Relaxed structures from a DFT study of the aqueous equilibrium [Fe(H2O)6]²⁺ + H3SiO4⁻ ⇌ [Fe(H3SiO4)(H2O)5]⁺ + H2O; ligand, in any protonation state: silicate

They can include metastable forms and fragments. Learned potentials proposed many of the starting structures.

A dissolved species (1 Fe, 13 H, 9 O and 1 Si atoms, charge +1, quintet), relaxed in B3LYP-D4 in a continuum of water:
24
pbc="F F F"
Fe 0.525 -0.084 0.79
O -0.421 0.012 -2.685
Si -1.496 -0.678 -1.617
O -0.662 -1.16 -0.36
O -2.389 -1.82 -2.395
O -2.595 0.459 -1.115
O 1.848 1.245 1.906
O 2.044 -1.65 1.071
O -0.915 1.659 0.763
O -0.326 -0.651 2.718
O 1.606 0.77 -0.971
H 2.153 2.023 1.411
H 1.026 0.598 -1.748
H -3.169 0.895 -1.761
H -1.649 1.44 0.147
H 2.581 -1.856 0.289
H 0.276 -0.973 3.408
H 2.444 0.326 -1.172
H -0.522 2.471 0.408
H 1.492 1.593 2.74
H 1.705 -2.507 1.377
H -0.748 0.416 -3.503
H -1.919 -2.533 -2.853
H -0.891 0.006 3.154

A dissolved species (1 Fe, 11 H, 8 O and 1 Si atoms, charge +1, quintet), relaxed in B3LYP-D4 in a continuum of water:
21
pbc="F F F"
Fe 0.889 -0.289 -0.262
O -0.781 -0.619 0.611
Si -2.099 0.19 0.982
O -3.479 -0.524 0.422
O -2.368 0.415 2.59
O -1.931 1.718 0.355
O 1.312 -1.019 -2.194
O 0.267 1.593 -1.237
O 2.385 0.876 0.661
O 2.035 -1.997 0.453
H -3.456 -0.896 -0.472
H -2.624 -0.354 3.122
H -2.672 2.341 0.402
H 1.332 -0.413 -2.952
H 2.026 -1.662 -2.338
H -0.568 1.844 -0.774
H 0.024 1.494 -2.171
H 3.239 0.485 0.907
H 2.576 1.763 0.318
H 1.738 -2.875 0.163
H 2.155 -2.07 1.414

A dissolved species (1 Fe, 13 H, 9 O and 1 Si atoms, charge +1, quintet), relaxed in B3LYP-D4 in a continuum of water:
24
pbc="F F F"
Fe 0.709 -0.47 0.314
O -0.542 -0.565 -1.209
Si -1.786 0.368 -1.504
O -1.229 1.936 -1.556
O -2.648 0.044 -2.868
O -2.873 0.199 -0.261
O 0.61 -2.57 0.9
O -0.981 -0.067 1.759
O 1.021 1.727 0.038
O 2.008 -0.173 2.046
O 2.5 -0.926 -0.868
H -1.807 0.046 1.237
H 0.285 2.032 -0.54
H 3.184 -0.237 -0.897
H 1.441 -3.064 0.987
H 1.975 0.717 2.433
H -2.225 0.198 -3.725
H -3.682 0.731 -0.251
H -1.855 2.664 -1.685
H -0.876 0.764 2.248
H 0.103 -2.772 1.702
H 2.973 -1.744 -0.645
H 1.834 1.945 -0.444
H 1.861 -0.782 2.788

A dissolved species (1 Fe, 13 H, 9 O and 1 Si atoms, charge +1, quintet), relaxed in B3LYP-D4 in a continuum of water:
24
pbc="F F F"
Fe 0.648 -0.445 0.387
O -0.561 -0.602 -1.159
Si -1.806 0.302 -1.529
O -1.269 1.875 -1.617
O -2.613 -0.083 -2.911
O -2.933 0.162 -0.32
O 0.627 -2.541 0.99
O -1.103 -0.093 1.772
O 0.893 1.763 0.097
O 1.84 -0.071 2.179
O 2.487 -0.838 -0.746
H -1.91 0.027 1.223
H 0.179 2.034 -0.524
H 3.131 -0.114 -0.798
H 0.191 -2.761 1.829
H 2.355 0.753 2.165
H -2.154 0.037 -3.756
H -3.743 0.693 -0.349
H -1.899 2.588 -1.801
H -1.025 0.722 2.291
H 1.47 -3.023 1.002
H 3.002 -1.621 -0.494
H 1.722 2.004 -0.346
H 2.473 -0.767 2.416

A dissolved species (1 Fe, 13 H, 9 O and 1 Si atoms, charge +1, quintet), relaxed in B3LYP-D4 in a continuum of water:
24
pbc="F F F"
Fe -0.592 -0.335 0.639
O 1.177 0.785 0.067
Si 1.693 0.954 -1.536
O 1.801 2.563 -1.877
O 3.284 0.534 -1.619
O 0.663 0.094 -2.373
O 0.534 -1.151 2.269
O -1.289 1.317 1.816
O -1.619 0.429 -1.112
O -2.323 -1.464 1.242
O 0.101 -1.879 -0.721
H 1.658 1.253 0.767
H 0.975 3.066 -1.918
H 3.506 -0.401 -1.5
H 0.206 -1.982 2.652
H 1.481 -1.293 2.109
H -2.234 1.342 2.038
H -1.068 2.211 1.509
H -1.914 1.352 -1.064
H -0.862 0.403 -1.777
H -2.424 -1.693 2.179
H -2.536 -2.273 0.749
H 0.345 -1.315 -1.517
H -0.565 -2.516 -1.019

A dissolved species (1 Fe, 13 H, 9 O and 1 Si atoms, charge +1, quintet), relaxed in B3LYP-D4 in a continuum of water:
24
pbc="F F F"
Fe -0.716 0.452 -0.369
O 0.66 0.057 1.26
Si 1.89 -1.103 1.176
O 3.317 -0.377 1.565
O 1.723 -2.123 2.46
O 1.754 -1.718 -0.274
O 0.94 0.295 -1.757
O -0.422 2.566 -0.161
O -2.102 0.847 -1.973
O -2.308 0.443 1.066
O -0.854 -1.7 -0.624
H 0.575 0.596 2.061
H 3.694 0.239 0.919
H 0.946 -2.701 2.471
H 1.442 -0.47 -1.335
H 1.55 1.048 -1.784
H 0.465 2.886 0.07
H -0.723 3.13 -0.892
H -2.39 0.096 -2.517
H -2.908 1.352 -1.776
H -2.254 -0.235 1.76
H -3.209 0.378 0.709
H -1.185 -2.013 -1.479
H 0.119 -1.946 -0.577

A dissolved species (1 Fe, 13 H, 9 O and 1 Si atoms, charge +1, quintet), relaxed in B3LYP-D4 in a continuum of water:
24
pbc="F F F"
Fe -0.672 0.575 -0.185
O 1.151 -0.477 -0.723
Si 1.943 -1.542 0.327
O 3.441 -0.954 0.674
O 1.014 -1.613 1.602
O 2.231 -2.933 -0.513
O -2.556 1.481 0.359
O 0.196 2.445 -0.812
O -1.438 0.257 -2.161
O 0.234 0.901 1.761
O -1.367 -1.325 0.551
H 1.507 -0.332 -1.613
H 4.133 -1.016 -0.002
H 1.47 -3.419 -0.865
H -2.844 2.265 -0.136
H -2.687 1.701 1.296
H -0.411 3.083 -1.221
H 0.667 2.939 -0.121
H -2.401 0.295 -2.284
H -1.147 -0.547 -2.621
H -0.365 1.144 2.483
H 0.57 -0.025 1.955
H -2.113 -1.29 1.169
H -0.557 -1.612 1.08

A dissolved species (1 Fe, 13 H, 9 O and 1 Si atoms, charge +1, quintet), relaxed in B3LYP-D4 in a continuum of water:
24
pbc="F F F"
Fe 0.302 -0.696 0.554
O -0.214 1.469 -0.012
Si 0.138 1.913 -1.579
O -0.956 1.081 -2.484
O 0.054 3.527 -1.779
O 1.622 1.422 -1.961
O 1.231 0.138 2.411
O -1.549 -0.504 1.675
O -0.846 -1.433 -1.189
O 0.435 -2.735 1.283
O 2.008 -0.564 -0.436
H 2.155 -0.132 2.531
H 0.462 -2.877 2.243
H 2.252 -1.372 -0.91
H -1.071 -0.692 -1.791
H -2.072 -1.314 1.791
H 0.088 2.048 0.706
H 1.896 0.588 -1.402
H -0.792 3.988 -1.675
H -1.686 -1.872 -0.985
H -2.17 0.16 1.333
H 0.786 -0.118 3.235
H -1.883 1.368 -2.495
H -0.19 -3.394 0.939

A dissolved species with 12 outer waters (1 Fe, 37 H, 21 O and 1 Si atoms, charge +1, quintet), relaxed in B3LYP-D4 in a continuum of water:
60
pbc="F F F"
Fe 1.111 -0.048 0.489
O -0.409 -0.797 -0.543
Si -1.945 -0.369 -0.515
O -2.045 1.273 -0.698
O -2.822 -1.1 -1.711
O -2.609 -0.796 0.932
O 2.204 -1.831 0.971
O -0.221 -0.201 2.387
O 0.341 2.065 0.225
O 2.533 0.98 1.787
O 2.389 0.043 -1.319
H -1.147 -0.386 2.121
H -0.572 1.952 -0.14
H 3.127 0.674 -1.157
H 1.924 -2.376 1.73
H 2.028 1.633 2.318
H -2.392 -1.016 -2.6
H -3.553 -0.554 1.099
H -2.888 1.732 -0.433
H -0.217 0.689 2.796
H 2.477 -2.397 0.219
H 2.778 -0.845 -1.492
H 0.843 2.589 -0.449
H 2.969 0.383 2.457
O 0.273 -2.695 -2.264
H -0.215 -3.504 -2.047
H 0.005 -2.024 -1.567
O -5.553 -1.243 -1.435
H -5.824 -2.174 -1.431
H -4.584 -1.256 -1.622
O -5.24 -0.053 0.981
H -5.904 -0.258 1.656
H -5.512 -0.534 0.156
O 0.451 2.464 2.882
H 0.291 2.595 1.916
H 0.266 3.31 3.317
O -4.377 2.392 0.066
H -4.798 1.604 0.486
H -4.267 3.036 0.782
O -1.163 -0.886 -3.896
H -0.644 -1.639 -3.538
H -0.574 -0.117 -3.727
O 0.82 1.117 -3.316
H 1.335 1.098 -4.137
H 1.375 0.632 -2.658
O 2.866 -2.651 -1.54
H 3.481 -3.229 -2.015
H 1.961 -2.816 -1.914
O 1.259 -2.202 3.538
H 0.598 -1.522 3.263
H 0.834 -2.739 4.222
O 1.789 3.33 -1.703
H 1.507 2.69 -2.39
H 2.642 2.981 -1.366
O 3.936 2.066 -0.364
H 4.896 2.162 -0.283
H 3.606 1.786 0.521
O 3.508 -0.616 3.724
H 4.285 -1.137 3.47
H 2.764 -1.264 3.759
